Relaxed structures from a DFT study of interstitial F at the ⟨100⟩ edge dislocation in Mo (Im-3m)

They can include metastable forms and reference structures, such as a clean host or a free molecule. Learned potentials proposed many of the starting structures, and made any amorphous part.

The defect in the dipole's cell (FMo588), relaxed in PBEsol with the first 378 atoms held:
589
Lattice="33.1361 0 0 0.0801 30.9729 2.2131 0 0 8.8525" pbc="T T T"
Mo 2.434 0.115 2.214
Mo 5.752 0.269 2.214
Mo 12.323 0.321 2.215
Mo 9.05 0.395 2.215
Mo 30.522 2.029 2.214
Mo 17.471 2.063 2.214
Mo 0.67 2.172 2.214
Mo 3.99 2.324 2.214
Mo 14.122 2.3 2.215
Mo 7.349 2.524 2.214
Mo 10.694 2.629 2.215
Mo 22.416 4.029 2.215
Mo 25.617 4.036 2.215
Mo 19.206 4.133 2.215
Mo 28.83 4.128 2.214
Mo 15.973 4.303 2.215
Mo 32.056 4.253 2.214
Mo 2.166 4.386 2.214
Mo 5.458 4.538 2.214
Mo 12.685 4.525 2.216
Mo 8.857 4.796 2.215
Mo 24.039 6.228 2.215
Mo 20.884 6.273 2.215
Mo 27.196 6.273 2.215
Mo 17.724 6.394 2.215
Mo 30.359 6.372 2.214
Mo 0.39 6.494 2.215
Mo 3.573 6.622 2.215
Mo 11.289 6.626 2.218
Mo 14.548 6.554 2.215
Mo 6.757 6.777 2.215
Mo 19.416 8.543 2.215
Mo 22.511 8.459 2.215
Mo 25.614 8.457 2.215
Mo 28.721 8.528 2.214
Mo 31.82 8.642 2.214
Mo 16.344 8.687 2.215
Mo 1.76 8.773 2.214
Mo 13.34 8.846 2.216
Mo 4.787 8.926 2.214
Mo 7.712 9.121 2.216
Mo 10.466 9.086 2.216
Mo 21.018 10.728 2.215
Mo 24.078 10.677 2.214
Mo 27.144 10.715 2.214
Mo 30.202 10.817 2.214
Mo 17.98 10.856 2.215
Mo 0.104 10.951 2.214
Mo 14.979 11.032 2.215
Mo 3.113 11.105 2.214
Mo 12.019 11.245 2.215
Mo 6.087 11.284 2.215
Mo 9.059 11.44 2.216
Mo 25.606 12.921 2.214
Mo 19.54 13.039 2.215
Mo 28.644 13.005 2.214
Mo 31.664 13.139 2.214
Mo 16.539 13.212 2.215
Mo 1.531 13.295 2.214
Mo 13.554 13.409 2.215
Mo 4.524 13.46 2.214
Mo 7.526 13.598 2.215
Mo 10.556 13.59 2.215
Mo 33.128 15.487 2.214
Mo 2.993 15.645 2.214
Mo 15.066 15.583 2.214
Mo 6.005 15.781 2.215
Mo 9.036 15.83 2.215
Mo 12.066 15.757 2.214
Mo 1.456 17.835 2.215
Mo 13.58 17.935 2.214
Mo 4.477 17.969 2.215
Mo 10.555 18.044 2.214
Mo 7.514 18.054 2.215
Mo 2.918 20.157 2.215
Mo 12.102 20.246 2.214
Mo 5.977 20.26 2.215
Mo 9.043 20.297 2.214
Mo 1.3 22.333 2.214
Mo 4.4 22.446 2.214
Mo 7.506 22.517 2.214
Mo 10.61 22.515 2.213
Mo 2.761 24.602 2.214
Mo 5.925 24.702 2.214
Mo 9.081 24.747 2.214
Mo 12.236 24.702 2.214
Mo 1.064 26.721 2.214
Mo 4.29 26.847 2.214
Mo 7.504 26.938 2.214
Mo 10.705 26.945 2.214
Mo 2.599 28.945 2.214
Mo 5.874 29.08 2.214
Mo 12.366 29.101 2.214
Mo 9.124 29.161 2.214
Mo 0.778 0.038 4.427
Mo 4.091 0.192 4.427
Mo 13.983 0.196 4.428
Mo 7.407 0.346 4.428
Mo 10.68 0.395 4.428
Mo 28.881 1.958 4.428
Mo 32.161 2.1 4.427
Mo 2.322 2.247 4.427
Mo 15.801 2.174 4.428
Mo 5.661 2.414 4.427
Mo 12.339 2.514 4.428
Mo 9 2.595 4.428
Mo 24.013 4.018 4.428
Mo 20.811 4.069 4.428
Mo 27.222 4.077 4.428
Mo 17.583 4.215 4.428
Mo 30.44 4.188 4.428
Mo 0.538 4.319 4.428
Mo 14.342 4.405 4.428
Mo 3.791 4.456 4.427
Mo 7.144 4.661 4.428
Mo 10.455 4.899 4.429
Mo 22.459 6.238 4.428
Mo 25.615 6.241 4.428
Mo 19.301 6.326 4.428
Mo 28.774 6.317 4.427
Mo 31.938 6.432 4.428
Mo 16.128 6.475 4.428
Mo 1.97 6.557 4.427
Mo 12.932 6.615 4.43
Mo 5.148 6.69 4.428
Mo 8.415 6.878 4.427
Mo 24.06 8.447 4.428
Mo 20.96 8.493 4.428
Mo 27.167 8.486 4.428
Mo 17.872 8.609 4.428
Mo 30.271 8.582 4.427
Mo 0.225 8.705 4.427
Mo 3.281 8.844 4.428
Mo 14.824 8.769 4.429
Mo 11.86 8.926 4.429
Mo 6.259 9.002 4.428
Mo 9.098 9.301 4.43
Mo 22.546 10.692 4.428
Mo 25.611 10.685 4.427
Mo 19.496 10.786 4.428
Mo 28.675 10.76 4.427
Mo 16.474 10.94 4.428
Mo 31.725 10.88 4.427
Mo 1.613 11.026 4.427
Mo 13.495 11.123 4.428
Mo 4.602 11.191 4.428
Mo 7.555 11.398 4.428
Mo 10.557 11.389 4.429
Mo 27.127 12.953 4.427
Mo 18.036 13.118 4.428
Mo 30.156 13.068 4.427
Mo 0.031 13.216 4.427
Mo 15.046 13.31 4.428
Mo 3.028 13.378 4.427
Mo 6.022 13.54 4.428
Mo 12.062 13.508 4.428
Mo 9.043 13.622 4.428
Mo 31.628 15.407 4.428
Mo 1.492 15.567 4.427
Mo 4.498 15.715 4.428
Mo 13.567 15.676 4.427
Mo 7.518 15.821 4.428
Mo 10.553 15.811 4.428
Mo 33.089 17.759 4.428
Mo 2.965 17.906 4.428
Mo 5.994 18.022 4.428
Mo 12.071 18.002 4.427
Mo 9.035 18.062 4.428
Mo 1.396 20.094 4.428
Mo 4.446 20.214 4.428
Mo 7.51 20.289 4.427
Mo 10.575 20.283 4.427
Mo 2.85 22.392 4.428
Mo 5.954 22.488 4.427
Mo 9.06 22.527 4.427
Mo 12.161 22.481 4.427
Mo 1.182 24.542 4.427
Mo 4.346 24.657 4.427
Mo 7.506 24.734 4.427
Mo 10.661 24.736 4.427
Mo 2.68 26.786 4.427
Mo 5.898 26.898 4.427
Mo 12.31 26.905 4.427
Mo 9.107 26.956 4.427
Mo 0.96 28.874 4.427
Mo 4.24 29.016 4.427
Mo 7.503 29.132 4.427
Mo 10.745 29.151 4.428
Mo 32.342 30.936 4.427
Mo 2.434 0.115 6.641
Mo 5.753 0.269 6.64
Mo 12.323 0.321 6.641
Mo 9.05 0.395 6.641
Mo 30.522 2.029 6.641
Mo 17.471 2.063 6.641
Mo 0.67 2.172 6.641
Mo 3.99 2.324 6.64
Mo 14.122 2.3 6.641
Mo 7.349 2.524 6.641
Mo 10.694 2.629 6.641
Mo 22.416 4.029 6.641
Mo 25.617 4.036 6.641
Mo 19.206 4.133 6.641
Mo 28.83 4.128 6.641
Mo 15.973 4.303 6.641
Mo 32.056 4.253 6.641
Mo 2.166 4.386 6.641
Mo 5.458 4.538 6.64
Mo 12.685 4.525 6.642
Mo 8.857 4.797 6.641
Mo 24.039 6.228 6.641
Mo 20.884 6.273 6.641
Mo 27.196 6.273 6.641
Mo 17.724 6.394 6.641
Mo 30.359 6.372 6.64
Mo 0.39 6.494 6.641
Mo 3.573 6.622 6.641
Mo 11.289 6.626 6.643
Mo 14.548 6.554 6.642
Mo 6.757 6.777 6.641
Mo 19.416 8.543 6.641
Mo 22.511 8.459 6.641
Mo 25.614 8.457 6.641
Mo 28.721 8.528 6.641
Mo 31.82 8.642 6.64
Mo 16.344 8.687 6.642
Mo 1.76 8.773 6.64
Mo 13.34 8.846 6.643
Mo 4.787 8.926 6.641
Mo 7.712 9.121 6.642
Mo 10.466 9.086 6.643
Mo 21.018 10.728 6.641
Mo 24.078 10.677 6.641
Mo 27.144 10.715 6.64
Mo 30.202 10.817 6.64
Mo 17.98 10.856 6.641
Mo 0.104 10.951 6.64
Mo 14.979 11.032 6.641
Mo 3.113 11.105 6.64
Mo 12.019 11.245 6.641
Mo 6.087 11.284 6.641
Mo 9.059 11.44 6.642
Mo 25.606 12.921 6.64
Mo 19.54 13.039 6.641
Mo 28.644 13.005 6.64
Mo 31.664 13.139 6.64
Mo 16.539 13.212 6.641
Mo 1.531 13.295 6.64
Mo 13.554 13.409 6.641
Mo 4.524 13.46 6.64
Mo 7.526 13.598 6.641
Mo 10.556 13.59 6.641
Mo 33.128 15.487 6.64
Mo 2.993 15.645 6.641
Mo 15.066 15.583 6.64
Mo 6.005 15.781 6.641
Mo 9.036 15.83 6.641
Mo 12.066 15.757 6.641
Mo 1.456 17.835 6.641
Mo 13.58 17.935 6.64
Mo 4.477 17.969 6.641
Mo 10.555 18.044 6.64
Mo 7.514 18.054 6.641
Mo 2.918 20.157 6.641
Mo 12.102 20.246 6.64
Mo 5.977 20.26 6.641
Mo 9.043 20.297 6.64
Mo 1.3 22.333 6.641
Mo 4.4 22.446 6.641
Mo 7.506 22.517 6.64
Mo 10.61 22.515 6.64
Mo 2.761 24.602 6.641
Mo 5.925 24.702 6.64
Mo 9.081 24.747 6.64
Mo 12.236 24.702 6.64
Mo 1.064 26.721 6.64
Mo 4.29 26.847 6.64
Mo 7.504 26.938 6.64
Mo 10.705 26.945 6.64
Mo 2.599 28.945 6.64
Mo 5.874 29.08 6.64
Mo 12.366 29.101 6.641
Mo 9.124 29.161 6.64
Mo 0.778 0.038 8.854
Mo 4.091 0.192 8.854
Mo 13.983 0.196 8.854
Mo 7.407 0.346 8.854
Mo 10.68 0.395 8.855
Mo 28.881 1.958 8.855
Mo 32.161 2.1 8.854
Mo 2.322 2.247 8.854
Mo 15.801 2.174 8.855
Mo 5.661 2.414 8.854
Mo 12.339 2.514 8.855
Mo 9 2.595 8.855
Mo 24.013 4.018 8.855
Mo 20.811 4.069 8.854
Mo 27.222 4.077 8.854
Mo 17.583 4.215 8.854
Mo 30.44 4.188 8.854
Mo 0.538 4.319 8.854
Mo 14.341 4.405 8.855
Mo 3.791 4.456 8.854
Mo 7.144 4.661 8.855
Mo 10.456 4.897 8.856
Mo 22.459 6.238 8.855
Mo 25.615 6.241 8.855
Mo 19.301 6.326 8.855
Mo 28.774 6.317 8.854
Mo 31.938 6.432 8.855
Mo 16.128 6.475 8.855
Mo 1.97 6.557 8.854
Mo 12.932 6.615 8.857
Mo 5.148 6.69 8.855
Mo 8.415 6.878 8.854
Mo 24.06 8.447 8.855
Mo 20.96 8.493 8.855
Mo 27.167 8.486 8.854
Mo 17.872 8.609 8.855
Mo 30.271 8.582 8.854
Mo 0.225 8.705 8.854
Mo 3.281 8.844 8.854
Mo 14.824 8.769 8.856
Mo 11.86 8.926 8.856
Mo 6.259 9.002 8.855
Mo 9.098 9.301 8.856
Mo 22.546 10.692 8.854
Mo 25.611 10.685 8.854
Mo 19.496 10.786 8.855
Mo 28.675 10.76 8.854
Mo 16.474 10.94 8.855
Mo 31.725 10.88 8.854
Mo 1.613 11.026 8.854
Mo 13.495 11.123 8.855
Mo 4.602 11.192 8.854
Mo 7.555 11.398 8.854
Mo 10.557 11.389 8.855
Mo 27.127 12.953 8.854
Mo 18.036 13.118 8.855
Mo 30.156 13.068 8.854
Mo 0.031 13.216 8.854
Mo 15.046 13.31 8.855
Mo 3.028 13.378 8.854
Mo 6.022 13.54 8.855
Mo 12.062 13.508 8.855
Mo 9.043 13.622 8.855
Mo 31.628 15.407 8.854
Mo 1.492 15.567 8.854
Mo 4.498 15.715 8.855
Mo 13.567 15.676 8.854
Mo 7.518 15.821 8.855
Mo 10.553 15.811 8.854
Mo 33.089 17.759 8.855
Mo 2.965 17.906 8.854
Mo 5.994 18.022 8.855
Mo 12.071 18.002 8.854
Mo 9.035 18.062 8.854
Mo 1.396 20.094 8.855
Mo 4.446 20.214 8.854
Mo 7.51 20.289 8.854
Mo 10.575 20.283 8.854
Mo 2.85 22.392 8.854
Mo 5.954 22.488 8.854
Mo 9.06 22.527 8.854
Mo 12.161 22.481 8.854
Mo 1.182 24.542 8.854
Mo 4.346 24.657 8.854
Mo 7.506 24.734 8.854
Mo 10.661 24.736 8.853
Mo 2.68 26.786 8.854
Mo 5.898 26.898 8.854
Mo 12.31 26.905 8.854
Mo 9.107 26.956 8.854
Mo 0.96 28.874 8.854
Mo 4.24 29.016 8.854
Mo 7.503 29.132 8.854
Mo 10.745 29.151 8.854
Mo 32.342 30.936 8.854
Mo 21.852 24.459 1.922
Mo 15.677 0.063 2.214
Mo 23.997 1.816 2.214
Mo 20.753 1.877 2.214
Mo 27.247 1.896 2.216
Mo 22.566 12.927 2.215
Mo 24.086 15.141 2.214
Mo 21.055 15.211 2.215
Mo 27.115 15.194 2.214
Mo 30.127 15.329 2.215
Mo 18.054 15.387 2.214
Mo 22.564 17.378 2.216
Mo 25.596 17.373 2.216
Mo 28.597 17.513 2.216
Mo 19.56 17.55 2.217
Mo 31.59 17.677 2.215
Mo 16.577 17.759 2.213
Mo 24.062 19.529 2.22
Mo 21.09 19.705 2.215
Mo 27.038 19.688 2.216
Mo 18.135 19.938 2.214
Mo 30.011 19.867 2.218
Mo 33.018 20.021 2.215
Mo 15.137 20.116 2.212
Mo 22.633 21.791 2.171
Mo 25.435 21.82 2.216
Mo 28.349 22.045 2.22
Mo 19.776 22.136 2.216
Mo 31.367 22.199 2.216
Mo 16.769 22.283 2.208
Mo 13.702 22.431 2.213
Mo 26.401 24.192 2.22
Mo 29.567 24.35 2.214
Mo 18.557 24.421 2.207
Mo 32.735 24.48 2.214
Mo 15.392 24.579 2.209
Mo 24.349 26.215 2.238
Mo 27.691 26.44 2.217
Mo 20.408 26.457 2.185
Mo 30.964 26.589 2.216
Mo 17.14 26.674 2.212
Mo 13.912 26.841 2.214
Mo 22.433 28.363 2.182
Mo 25.781 28.459 2.215
Mo 18.977 28.684 2.21
Mo 29.142 28.656 2.214
Mo 32.454 28.803 2.214
Mo 15.646 28.912 2.213
Mo 24.071 30.585 2.213
Mo 20.792 30.659 2.209
Mo 27.374 30.711 2.213
Mo 17.44 30.913 2.213
Mo 30.69 30.861 2.214
F 23.057 23.485 3.503
Mo 22.376 1.827 4.426
Mo 25.617 1.843 4.427
Mo 19.115 1.962 4.427
Mo 24.086 12.911 4.428
Mo 21.05 12.97 4.428
Mo 22.568 15.159 4.429
Mo 25.604 15.152 4.428
Mo 19.552 15.291 4.429
Mo 28.623 15.258 4.428
Mo 16.559 15.486 4.428
Mo 24.08 17.351 4.428
Mo 27.1 17.433 4.429
Mo 21.056 17.452 4.428
Mo 30.093 17.596 4.429
Mo 18.069 17.656 4.427
Mo 15.081 17.854 4.427
Mo 22.562 19.565 4.434
Mo 25.563 19.585 4.428
Mo 19.612 19.832 4.429
Mo 28.522 19.778 4.431
Mo 31.511 19.946 4.429
Mo 16.64 20.029 4.426
Mo 13.621 20.187 4.426
Mo 24.011 21.672 4.448
Mo 26.867 21.971 4.436
Mo 29.849 22.128 4.432
Mo 18.274 22.204 4.418
Mo 32.899 22.267 4.429
Mo 15.241 22.365 4.424
Mo 28.02 24.28 4.436
Mo 20.156 24.353 4.422
Mo 31.166 24.416 4.429
Mo 16.982 24.5 4.421
Mo 13.816 24.649 4.426
Mo 22.564 26.224 4.393
Mo 26.039 26.337 4.437
Mo 29.348 26.523 4.43
Mo 18.783 26.569 4.427
Mo 32.59 26.656 4.428
Mo 15.534 26.761 4.425
Mo 24.103 28.385 4.426
Mo 20.775 28.472 4.416
Mo 27.476 28.573 4.428
Mo 30.808 28.731 4.428
Mo 17.317 28.801 4.427
Mo 14.004 29.013 4.428
Mo 22.436 30.587 4.424
Mo 25.714 30.63 4.427
Mo 19.135 30.78 4.427
Mo 29.032 30.785 4.429
Mo 21.192 21.957 4.471
Mo 24.925 24.111 4.497
Mo 15.674 0.065 6.64
Mo 23.997 1.816 6.64
Mo 20.754 1.876 6.639
Mo 27.248 1.897 6.64
Mo 22.566 12.927 6.641
Mo 24.085 15.142 6.641
Mo 21.056 15.213 6.642
Mo 27.115 15.194 6.642
Mo 30.127 15.329 6.641
Mo 18.054 15.386 6.642
Mo 22.566 17.377 6.643
Mo 25.594 17.379 6.642
Mo 28.596 17.512 6.642
Mo 19.562 17.554 6.641
Mo 31.589 17.678 6.642
Mo 16.578 17.758 6.641
Mo 24.062 19.538 6.64
Mo 21.093 19.704 6.647
Mo 27.034 19.695 6.643
Mo 18.131 19.932 6.641
Mo 30.01 19.867 6.643
Mo 33.018 20.021 6.642
Mo 15.136 20.116 6.639
Mo 28.341 22.046 6.647
Mo 19.758 22.115 6.639
Mo 31.366 22.198 6.644
Mo 16.764 22.284 6.636
Mo 13.701 22.431 6.64
Mo 21.8 24.308 6.644
Mo 29.567 24.35 6.647
Mo 18.557 24.418 6.624
Mo 32.735 24.479 6.642
Mo 15.391 24.58 6.638
Mo 24.204 26.183 6.615
Mo 20.451 26.449 6.635
Mo 27.689 26.446 6.646
Mo 30.965 26.59 6.642
Mo 17.142 26.672 6.635
Mo 13.912 26.842 6.64
Mo 25.763 28.445 6.639
Mo 19.002 28.674 6.638
Mo 29.144 28.657 6.644
Mo 32.454 28.804 6.641
Mo 15.648 28.912 6.639
Mo 24.071 30.584 6.639
Mo 20.796 30.656 6.64
Mo 27.368 30.706 6.643
Mo 17.443 30.913 6.638
Mo 30.689 30.862 6.642
Mo 22.633 21.854 6.663
Mo 25.406 21.86 6.655
Mo 26.407 24.202 6.657
Mo 22.426 28.36 6.655
Mo 21.23 22.027 8.848
Mo 18.276 22.198 8.848
Mo 20.153 24.366 8.813
Mo 25.991 26.321 8.849
Mo 18.75 26.577 8.838
Mo 24.129 28.391 8.848
Mo 17.307 28.806 8.848
Mo 22.375 1.827 8.853
Mo 25.617 1.843 8.853
Mo 19.115 1.962 8.852
Mo 24.086 12.91 8.854
Mo 21.05 12.97 8.854
Mo 22.569 15.16 8.855
Mo 25.603 15.152 8.853
Mo 19.554 15.291 8.854
Mo 28.623 15.258 8.854
Mo 16.559 15.485 8.854
Mo 24.078 17.352 8.855
Mo 27.098 17.435 8.854
Mo 21.057 17.456 8.856
Mo 30.093 17.595 8.855
Mo 18.072 17.657 8.855
Mo 15.082 17.854 8.853
Mo 22.563 19.573 8.855
Mo 25.56 19.581 8.857
Mo 19.617 19.836 8.854
Mo 28.52 19.781 8.856
Mo 31.51 19.946 8.856
Mo 16.639 20.029 8.853
Mo 13.622 20.187 8.853
Mo 24.016 21.695 8.868
Mo 26.869 21.971 8.856
Mo 29.847 22.127 8.857
Mo 32.898 22.267 8.854
Mo 15.239 22.362 8.851
Mo 24.737 24.117 8.863
Mo 27.992 24.284 8.863
Mo 31.162 24.416 8.855
Mo 16.974 24.497 8.852
Mo 13.814 24.649 8.851
Mo 22.656 26.063 8.882
Mo 29.341 26.522 8.856
Mo 32.587 26.656 8.854
Mo 15.529 26.762 8.852
Mo 20.771 28.466 8.854
Mo 27.47 28.564 8.855
Mo 30.805 28.73 8.855
Mo 14.002 29.014 8.854
Mo 22.438 30.592 8.85
Mo 25.717 30.629 8.852
Mo 19.133 30.783 8.85
Mo 29.03 30.785 8.854
